Relaxed structures from a DFT study of Bi on Ge's site at the 30° Shockley partial in Ge (Fd-3m)

They can include metastable forms and reference structures, such as a clean host or a free molecule. Learned potentials proposed many of the starting structures, and made any amorphous part.

The defect in the perfect supercell (BiGe575, charge +1), relaxed in r2SCAN:
576
Lattice="20.8635 -19.6703 0 20.8635 19.6703 0 0 0 16.0607" pbc="T T T"
Ge 20.864 -17.21 0.001
Ge 23.182 -16.393 0.001
Ge 16.227 -13.928 0
Ge 23.178 -13.935 0.001
Ge 18.545 -13.111 0
Ge 25.496 -13.117 0.001
Ge 11.591 -10.652 0
Ge 18.544 -10.654 0
Ge 25.491 -10.659 0.001
Ge 13.909 -9.834 0
Ge 20.861 -9.835 0
Ge 27.809 -9.841 0.004
Ge 13.909 -7.376 0
Ge 20.858 -7.378 0
Ge 27.777 -7.381 0.014
Ge 9.274 -6.556 0
Ge 16.226 -6.557 0
Ge 23.174 -6.556 0.001
Ge 30.084 -6.547 0.043
Ge 9.274 -4.098 0
Ge 16.227 -4.099 0
Ge 23.177 -4.098 0.001
Ge 37.098 -4.088 0.013
Ge 4.639 -3.277 0
Ge 11.591 -3.28 0
Ge 18.544 -3.281 0
Ge 25.493 -3.275 0.002
Ge 32.428 -3.233 0.042
Ge 4.637 -0.82 0
Ge 11.591 -0.822 0
Ge 18.546 -0.823 0
Ge 25.496 -0.818 0
Ge 32.445 -0.779 0.014
Ge 39.413 -0.814 0.002
Ge 0.004 0.002 0.001
Ge 6.955 -0.002 0
Ge 13.909 -0.003 0
Ge 20.863 -0.001 0
Ge 27.813 0.006 0.002
Ge 34.774 0.012 0.005
Ge 6.953 2.456 0.001
Ge 13.91 2.455 0
Ge 20.865 2.457 0
Ge 27.816 2.464 0
Ge 34.773 2.47 0.001
Ge 9.272 3.272 0.001
Ge 16.229 3.271 0
Ge 23.182 3.278 0
Ge 30.133 3.286 0.001
Ge 37.093 3.284 0.001
Ge 9.269 5.73 0.002
Ge 16.233 5.728 0.002
Ge 23.184 5.736 0
Ge 30.135 5.743 0
Ge 11.59 6.545 0.001
Ge 18.549 6.55 0.001
Ge 25.501 6.558 0
Ge 32.454 6.56 0
Ge 11.585 9.005 0.013
Ge 18.555 9.009 0.004
Ge 25.502 9.016 0
Ge 13.922 9.773 0.021
Ge 20.871 9.834 0.001
Ge 27.819 9.838 0
Ge 20.873 12.292 0.001
Ge 27.82 12.295 0
Ge 16.29 13.122 0.02
Ge 23.189 13.115 0
Ge 23.185 15.572 0
Ge 18.556 16.397 0.001
Ge 14.023 12.213 0.19
Ge 19.705 -16.39 2.008
Ge 19.702 -13.932 2.008
Ge 26.656 -13.936 2.009
Ge 15.068 -13.11 2.008
Ge 22.02 -13.114 2.009
Ge 15.067 -10.652 2.008
Ge 22.018 -10.657 2.008
Ge 28.969 -10.661 2.011
Ge 10.432 -9.833 2.007
Ge 17.385 -9.834 2.008
Ge 24.334 -9.837 2.01
Ge 10.433 -7.375 2.007
Ge 17.384 -7.377 2.008
Ge 24.322 -7.379 2.013
Ge 31.288 -7.389 2.017
Ge 12.75 -6.557 2.007
Ge 19.701 -6.558 2.008
Ge 26.634 -6.555 2.021
Ge 5.797 -4.097 2.007
Ge 12.75 -4.099 2.008
Ge 19.702 -4.1 2.008
Ge 26.651 -4.096 2.009
Ge 33.622 -4.087 2.017
Ge 8.115 -3.279 2.008
Ge 15.068 -3.28 2.007
Ge 22.019 -3.279 2.008
Ge 28.969 -3.272 2.014
Ge 35.938 -3.268 2.017
Ge 1.163 -0.818 2.009
Ge 8.114 -0.821 2.008
Ge 15.069 -0.822 2.007
Ge 22.021 -0.82 2.008
Ge 28.972 -0.813 2.009
Ge 35.934 -0.81 2.011
Ge 3.48 0.001 2.008
Ge 10.432 -0.004 2.008
Ge 17.387 -0.004 2.007
Ge 24.338 0.001 2.008
Ge 31.284 0.023 2.021
Ge 38.253 0.005 2.009
Ge 3.477 2.458 2.008
Ge 10.431 2.454 2.009
Ge 17.389 2.453 2.008
Ge 24.341 2.459 2.007
Ge 31.291 2.477 2.013
Ge 38.25 2.463 2.009
Ge 5.795 3.276 2.008
Ge 12.75 3.271 2.008
Ge 19.706 3.275 2.008
Ge 26.657 3.281 2.008
Ge 33.612 3.286 2.01
Ge 12.751 5.729 2.011
Ge 19.709 5.733 2.009
Ge 26.66 5.739 2.007
Ge 33.613 5.743 2.008
Ge 15.076 6.529 2.018
Ge 8.111 6.551 2.009
Ge 22.025 6.555 2.008
Ge 28.977 6.561 2.008
Ge 15.086 8.982 2.031
Ge 22.028 9.013 2.009
Ge 28.978 9.018 2.007
Ge 10.424 9.825 2.018
Ge 17.396 9.828 2.012
Ge 24.345 9.836 2.008
Ge 17.422 12.288 2.031
Ge 24.346 12.294 2.008
Ge 19.731 13.116 2.017
Ge 26.663 13.115 2.007
Ge 19.712 15.574 2.011
Ge 22.029 16.395 2.008
Ge 33.6 -6.547 2.062
Ge 20.864 -17.21 4.016
Ge 23.182 -16.392 4.016
Ge 16.226 -13.931 4.015
Ge 23.179 -13.934 4.016
Ge 18.544 -13.113 4.016
Ge 25.498 -13.115 4.016
Ge 11.591 -10.652 4.015
Ge 18.542 -10.655 4.016
Ge 25.495 -10.657 4.016
Ge 13.908 -9.833 4.015
Ge 20.86 -9.836 4.016
Ge 27.812 -9.837 4.018
Ge 13.908 -7.376 4.015
Ge 20.855 -7.378 4.018
Ge 27.81 -7.379 4.017
Ge 9.275 -6.556 4.015
Ge 16.224 -6.557 4.015
Ge 23.17 -6.556 4.02
Ge 30.127 -6.554 4.02
Ge 9.274 -4.098 4.015
Ge 16.226 -4.099 4.015
Ge 23.177 -4.098 4.016
Ge 30.133 -4.096 4.016
Ge 37.098 -4.097 4.02
Ge 4.64 -3.277 4.015
Ge 11.591 -3.28 4.015
Ge 18.544 -3.281 4.015
Ge 25.494 -3.275 4.017
Ge 32.449 -3.27 4.02
Ge 4.638 -0.819 4.016
Ge 11.591 -0.822 4.016
Ge 18.546 -0.824 4.014
Ge 25.496 -0.817 4.016
Ge 32.453 -0.811 4.017
Ge 39.412 -0.817 4.016
Ge 0.003 0.002 4.016
Ge 6.956 -0.001 4.016
Ge 13.909 -0.004 4.015
Ge 20.862 -0.002 4.015
Ge 27.813 0.004 4.017
Ge 34.771 0.007 4.018
Ge 6.955 2.457 4.016
Ge 13.911 2.453 4.016
Ge 20.865 2.456 4.015
Ge 27.816 2.463 4.016
Ge 34.772 2.465 4.016
Ge 9.273 3.275 4.016
Ge 16.231 3.265 4.019
Ge 23.182 3.278 4.015
Ge 30.131 3.289 4.02
Ge 37.09 3.282 4.016
Ge 9.272 5.733 4.016
Ge 16.236 5.72 4.023
Ge 23.184 5.736 4.015
Ge 30.134 5.746 4.017
Ge 11.59 6.549 4.017
Ge 18.55 6.551 4.017
Ge 25.501 6.558 4.015
Ge 32.453 6.561 4.016
Ge 11.592 9.008 4.021
Ge 18.554 9.009 4.019
Ge 25.503 9.016 4.015
Ge 13.91 9.827 4.02
Ge 20.871 9.833 4.017
Ge 27.82 9.838 4.014
Ge 13.918 12.287 4.04
Ge 20.881 12.291 4.022
Ge 27.822 12.296 4.014
Ge 16.235 13.116 4.02
Ge 23.195 13.115 4.018
Ge 23.187 15.573 4.016
Ge 18.552 16.395 4.017
Ge 19.705 -16.39 6.023
Ge 19.703 -13.932 6.023
Ge 26.657 -13.935 6.023
Ge 15.067 -13.111 6.023
Ge 22.021 -13.114 6.023
Ge 15.066 -10.653 6.023
Ge 22.019 -10.656 6.023
Ge 28.974 -10.659 6.023
Ge 10.432 -9.832 6.023
Ge 17.384 -9.835 6.023
Ge 24.336 -9.836 6.023
Ge 10.432 -7.375 6.023
Ge 17.381 -7.377 6.023
Ge 24.335 -7.378 6.023
Ge 31.292 -7.38 6.023
Ge 12.75 -6.557 6.023
Ge 19.696 -6.557 6.023
Ge 26.652 -6.556 6.023
Ge 33.608 -6.553 6.022
Ge 5.798 -4.097 6.023
Ge 12.75 -4.099 6.023
Ge 19.702 -4.1 6.023
Ge 26.655 -4.098 6.023
Ge 33.615 -4.094 6.023
Ge 8.116 -3.278 6.023
Ge 15.067 -3.28 6.023
Ge 22.019 -3.278 6.023
Ge 28.972 -3.275 6.023
Ge 35.933 -3.273 6.023
Ge 1.162 -0.819 6.023
Ge 8.115 -0.821 6.023
Ge 15.069 -0.823 6.023
Ge 22.02 -0.82 6.023
Ge 28.975 -0.816 6.023
Ge 35.933 -0.815 6.023
Ge 3.479 0.001 6.023
Ge 10.433 -0.002 6.023
Ge 17.388 -0.009 6.023
Ge 24.337 0.002 6.023
Ge 31.291 0.006 6.023
Ge 38.252 0.004 6.023
Ge 17.392 2.447 6.023
Ge 3.477 2.458 6.023
Ge 10.432 2.455 6.023
Ge 24.34 2.46 6.023
Ge 31.294 2.465 6.023
Ge 38.25 2.462 6.023
Ge 5.795 3.277 6.023
Ge 12.751 3.273 6.023
Ge 19.707 3.274 6.023
Ge 26.656 3.281 6.023
Ge 33.612 3.284 6.023
Ge 12.752 5.73 6.023
Ge 19.71 5.732 6.023
Ge 26.659 5.74 6.023
Ge 33.612 5.741 6.023
Ge 15.071 6.547 6.023
Ge 8.111 6.553 6.023
Ge 22.027 6.554 6.023
Ge 28.975 6.565 6.022
Ge 15.075 9.006 6.023
Ge 22.03 9.012 6.023
Ge 28.977 9.021 6.023
Ge 10.428 9.832 6.023
Ge 17.391 9.832 6.023
Ge 24.346 9.835 6.023
Ge 17.397 12.291 6.023
Ge 24.353 12.293 6.023
Ge 19.714 13.114 6.023
Ge 26.667 13.115 6.023
Ge 19.711 15.573 6.023
Ge 22.028 16.394 6.023
Ge 20.864 -17.21 8.03
Ge 23.182 -16.392 8.03
Ge 16.226 -13.93 8.03
Ge 23.179 -13.934 8.03
Ge 18.544 -13.113 8.03
Ge 25.497 -13.115 8.03
Ge 11.591 -10.651 8.03
Ge 18.542 -10.655 8.03
Ge 25.495 -10.657 8.03
Ge 13.908 -9.833 8.03
Ge 20.86 -9.836 8.03
Ge 27.812 -9.837 8.028
Ge 13.908 -7.376 8.031
Ge 20.855 -7.378 8.028
Ge 27.81 -7.379 8.029
Ge 9.275 -6.556 8.031
Ge 16.224 -6.557 8.031
Ge 23.17 -6.557 8.026
Ge 30.127 -6.554 8.026
Ge 9.274 -4.098 8.031
Ge 16.226 -4.099 8.03
Ge 23.177 -4.098 8.03
Ge 30.133 -4.096 8.029
Ge 37.098 -4.096 8.025
Ge 4.64 -3.277 8.03
Ge 11.591 -3.28 8.03
Ge 18.544 -3.281 8.031
Ge 25.494 -3.275 8.029
Ge 32.449 -3.271 8.026
Ge 4.638 -0.819 8.03
Ge 11.591 -0.822 8.03
Ge 18.546 -0.824 8.032
Ge 25.496 -0.817 8.029
Ge 32.453 -0.811 8.029
Ge 39.412 -0.817 8.029
Ge 0.003 0.002 8.03
Ge 6.956 -0.001 8.03
Ge 13.909 -0.004 8.03
Ge 20.862 -0.002 8.031
Ge 27.813 0.004 8.028
Ge 34.771 0.007 8.028
Ge 6.955 2.457 8.03
Ge 13.911 2.454 8.03
Ge 20.865 2.456 8.031
Ge 27.816 2.463 8.03
Ge 34.772 2.465 8.03
Ge 9.273 3.275 8.03
Ge 16.231 3.265 8.027
Ge 23.182 3.278 8.031
Ge 30.131 3.29 8.025
Ge 37.09 3.282 8.03
Ge 9.272 5.733 8.03
Ge 16.236 5.72 8.023
Ge 23.184 5.736 8.031
Ge 30.134 5.746 8.028
Ge 11.59 6.55 8.029
Ge 18.55 6.551 8.029
Ge 25.501 6.558 8.031
Ge 32.453 6.561 8.03
Ge 11.592 9.008 8.025
Ge 18.554 9.009 8.027
Ge 25.503 9.016 8.03
Ge 13.91 9.827 8.026
Ge 20.871 9.833 8.029
Ge 27.82 9.838 8.031
Ge 13.918 12.287 8.005
Ge 20.881 12.291 8.023
Ge 27.822 12.296 8.031
Ge 16.235 13.116 8.026
Ge 23.195 13.115 8.027
Ge 23.187 15.573 8.03
Ge 18.551 16.395 8.029
Ge 19.705 -16.39 10.037
Ge 19.702 -13.932 10.037
Ge 26.656 -13.936 10.037
Ge 15.068 -13.11 10.037
Ge 22.02 -13.114 10.037
Ge 15.067 -10.652 10.038
Ge 22.017 -10.657 10.037
Ge 28.968 -10.661 10.035
Ge 10.432 -9.833 10.038
Ge 17.385 -9.834 10.038
Ge 24.334 -9.837 10.036
Ge 10.433 -7.375 10.039
Ge 17.384 -7.377 10.038
Ge 24.322 -7.379 10.032
Ge 31.288 -7.389 10.029
Ge 12.75 -6.557 10.039
Ge 19.701 -6.558 10.038
Ge 26.633 -6.555 10.024
Ge 33.6 -6.547 9.984
Ge 5.797 -4.097 10.038
Ge 12.75 -4.099 10.038
Ge 19.702 -4.1 10.038
Ge 26.651 -4.096 10.037
Ge 33.622 -4.087 10.029
Ge 8.115 -3.279 10.038
Ge 15.068 -3.28 10.038
Ge 22.019 -3.279 10.037
Ge 28.969 -3.272 10.032
Ge 35.938 -3.268 10.028
Ge 1.162 -0.818 10.037
Ge 8.114 -0.821 10.038
Ge 15.069 -0.822 10.038
Ge 22.021 -0.82 10.038
Ge 28.972 -0.813 10.036
Ge 35.934 -0.809 10.035
Ge 3.48 0.001 10.037
Ge 10.432 -0.003 10.038
Ge 17.387 -0.004 10.039
Ge 24.338 0.001 10.038
Ge 31.284 0.024 10.024
Ge 38.253 0.005 10.036
Ge 3.477 2.458 10.037
Ge 10.431 2.454 10.037
Ge 17.389 2.453 10.038
Ge 24.341 2.459 10.038
Ge 31.291 2.478 10.032
Ge 38.25 2.463 10.037
Ge 5.795 3.276 10.037
Ge 12.75 3.271 10.038
Ge 19.706 3.275 10.038
Ge 26.657 3.281 10.037
Ge 33.612 3.286 10.036
Ge 12.751 5.729 10.035
Ge 19.709 5.733 10.037
Ge 26.66 5.739 10.038
Ge 33.613 5.743 10.037
Ge 15.076 6.53 10.029
Ge 8.111 6.551 10.037
Ge 22.025 6.555 10.038
Ge 28.977 6.561 10.038
Ge 15.086 8.982 10.015
Ge 22.028 9.013 10.037
Ge 28.978 9.019 10.038
Ge 10.424 9.825 10.028
Ge 17.396 9.828 10.035
Ge 24.345 9.836 10.038
Ge 17.422 12.288 10.015
Ge 24.346 12.294 10.038
Ge 19.731 13.116 10.029
Ge 26.662 13.115 10.038
Ge 19.712 15.574 10.035
Ge 22.029 16.395 10.037
Ge 14.024 12.212 11.854
Ge 20.864 -17.21 12.045
Ge 23.182 -16.393 12.045
Ge 16.227 -13.928 12.045
Ge 23.178 -13.935 12.045
Ge 18.545 -13.111 12.045
Ge 25.496 -13.118 12.044
Ge 11.591 -10.652 12.046
Ge 18.544 -10.654 12.045
Ge 25.491 -10.659 12.044
Ge 13.909 -9.834 12.046
Ge 20.861 -9.835 12.046
Ge 27.808 -9.841 12.041
Ge 13.909 -7.376 12.046
Ge 20.858 -7.378 12.046
Ge 27.777 -7.381 12.031
Ge 9.274 -6.556 12.046
Ge 16.226 -6.557 12.046
Ge 23.174 -6.556 12.045
Ge 30.084 -6.547 12.003
Ge 9.274 -4.098 12.046
Ge 16.227 -4.099 12.046
Ge 23.177 -4.098 12.045
Ge 30.121 -4.087 12.048
Ge 37.098 -4.088 12.033
Ge 4.639 -3.277 12.046
Ge 11.591 -3.279 12.046
Ge 18.544 -3.28 12.046
Ge 25.493 -3.276 12.044
Ge 32.428 -3.232 12.004
Ge 4.637 -0.82 12.045
Ge 11.591 -0.822 12.046
Ge 18.546 -0.823 12.046
Ge 25.496 -0.817 12.046
Ge 32.444 -0.779 12.03
Ge 39.413 -0.814 12.044
Ge 0.004 0.002 12.045
Ge 6.955 -0.002 12.045
Ge 13.909 -0.003 12.046
Ge 20.863 -0.001 12.046
Ge 27.813 0.006 12.044
Ge 34.774 0.012 12.041
Ge 6.953 2.456 12.045
Ge 13.91 2.455 12.045
Ge 20.865 2.457 12.046
Ge 27.816 2.464 12.045
Ge 34.773 2.469 12.044
Ge 9.272 3.272 12.045
Ge 16.229 3.271 12.046
Ge 23.182 3.278 12.046
Ge 30.133 3.286 12.044
Ge 37.092 3.284 12.044
Ge 9.269 5.73 12.044
Ge 16.233 5.729 12.045
Ge 23.184 5.736 12.046
Ge 30.135 5.743 12.046
Ge 11.59 6.545 12.045
Ge 18.549 6.55 12.045
Ge 25.501 6.558 12.045
Ge 32.454 6.56 12.045
Ge 11.584 9.005 12.033
Ge 18.555 9.009 12.042
Ge 25.502 9.016 12.045
Ge 13.922 9.772 12.026
Ge 20.871 9.834 12.045
Ge 27.819 9.838 12.046
Ge 20.873 12.292 12.044
Ge 27.82 12.295 12.046
Ge 16.29 13.122 12.026
Ge 23.189 13.114 12.046
Ge 23.185 15.572 12.045
Ge 18.556 16.397 12.044
Ge 19.71 -16.384 14.053
Ge 19.706 -13.928 14.053
Ge 26.646 -13.946 14.053
Ge 15.068 -13.111 14.053
Ge 22.023 -13.112 14.053
Ge 15.067 -10.653 14.053
Ge 22.02 -10.655 14.053
Ge 28.946 -10.685 14.053
Ge 10.432 -9.833 14.053
Ge 17.385 -9.835 14.053
Ge 24.337 -9.835 14.053
Ge 31.066 -7.458 14.053
Ge 10.433 -7.375 14.053
Ge 17.384 -7.377 14.053
Ge 24.33 -7.378 14.053
Ge 12.75 -6.557 14.053
Ge 19.701 -6.558 14.053
Ge 26.646 -6.554 14.053
Bi 33.61 -6.557 14.052
Ge 5.798 -4.097 14.053
Ge 12.75 -4.099 14.053
Ge 19.702 -4.1 14.053
Ge 26.648 -4.096 14.053
Ge 33.613 -3.859 14.053
Ge 8.115 -3.278 14.053
Ge 15.068 -3.28 14.053
Ge 22.019 -3.278 14.053
Ge 28.962 -3.267 14.053
Ge 35.981 -3.234 14.053
Ge 1.16 -0.82 14.053
Ge 8.114 -0.82 14.053
Ge 15.069 -0.822 14.053
Ge 22.021 -0.82 14.053
Ge 28.972 -0.809 14.053
Ge 35.948 -0.78 14.053
Ge 3.477 -0.003 14.053
Ge 10.432 -0.002 14.053
Ge 17.387 -0.005 14.053
Ge 24.338 0.002 14.053
Ge 31.289 0.013 14.053
Ge 38.267 0.021 14.053
Ge 3.473 2.454 14.053
Ge 10.432 2.456 14.053
Ge 17.389 2.453 14.053
Ge 24.34 2.46 14.053
Ge 31.293 2.47 14.053
Ge 38.256 2.475 14.053
Ge 5.79 3.269 14.053
Ge 12.75 3.272 14.053
Ge 19.706 3.275 14.053
Ge 26.657 3.282 14.053
Ge 33.613 3.284 14.053
Ge 12.751 5.731 14.053
Ge 19.709 5.733 14.054
Ge 26.66 5.74 14.053
Ge 33.613 5.742 14.053
Ge 8.1 6.532 14.053
Ge 15.071 6.544 14.054
Ge 22.025 6.555 14.053
Ge 28.976 6.561 14.053
Ge 15.085 9.004 14.054
Ge 22.028 9.014 14.053
Ge 28.978 9.019 14.053
Ge 10.407 9.773 14.054
Ge 17.401 9.825 14.053
Ge 24.344 9.836 14.053
Ge 17.403 12.281 14.053
Ge 24.347 12.294 14.053
Ge 19.717 13.115 14.053
Ge 26.663 13.115 14.053
Ge 19.709 15.573 14.053
Ge 22.027 16.392 14.053
Ge 30.121 -4.087 16.059
